Relaxed structures from a DFT study of the extrinsic stacking fault on (1 1 1) with displacement vector 1/6[1 1 -2] on each of two planes in fcc Al

They can include metastable forms and reference structures, such as a clean host or a free molecule. Learned potentials proposed many of the starting structures, and made any amorphous part.

The faulted cell (Al20), relaxed in r2SCAN:
20
Lattice="2.8246 0 -0.0007 1.4123 2.4462 -0.0002 -0.0113 0.0029 46.2097" pbc="T T T"
Al 0 0 0
Al 1.412 0.817 2.307
Al 2.823 1.632 4.615
Al 2.823 0.001 6.914
Al 1.408 0.817 9.236
Al 2.817 0.002 11.553
Al 2.817 1.632 13.869
Al 2.816 0.001 16.191
Al 1.403 0.818 18.49
Al 2.815 1.633 20.798
Al 2.813 0.003 23.104
Al 1.399 0.819 25.411
Al 2.811 1.634 27.72
Al 2.81 0.004 30.019
Al 1.397 0.82 32.341
Al 2.809 0.004 34.657
Al 2.807 1.635 36.974
Al 2.804 0.005 39.295
Al 1.391 0.82 41.595
Al 2.803 1.635 43.903
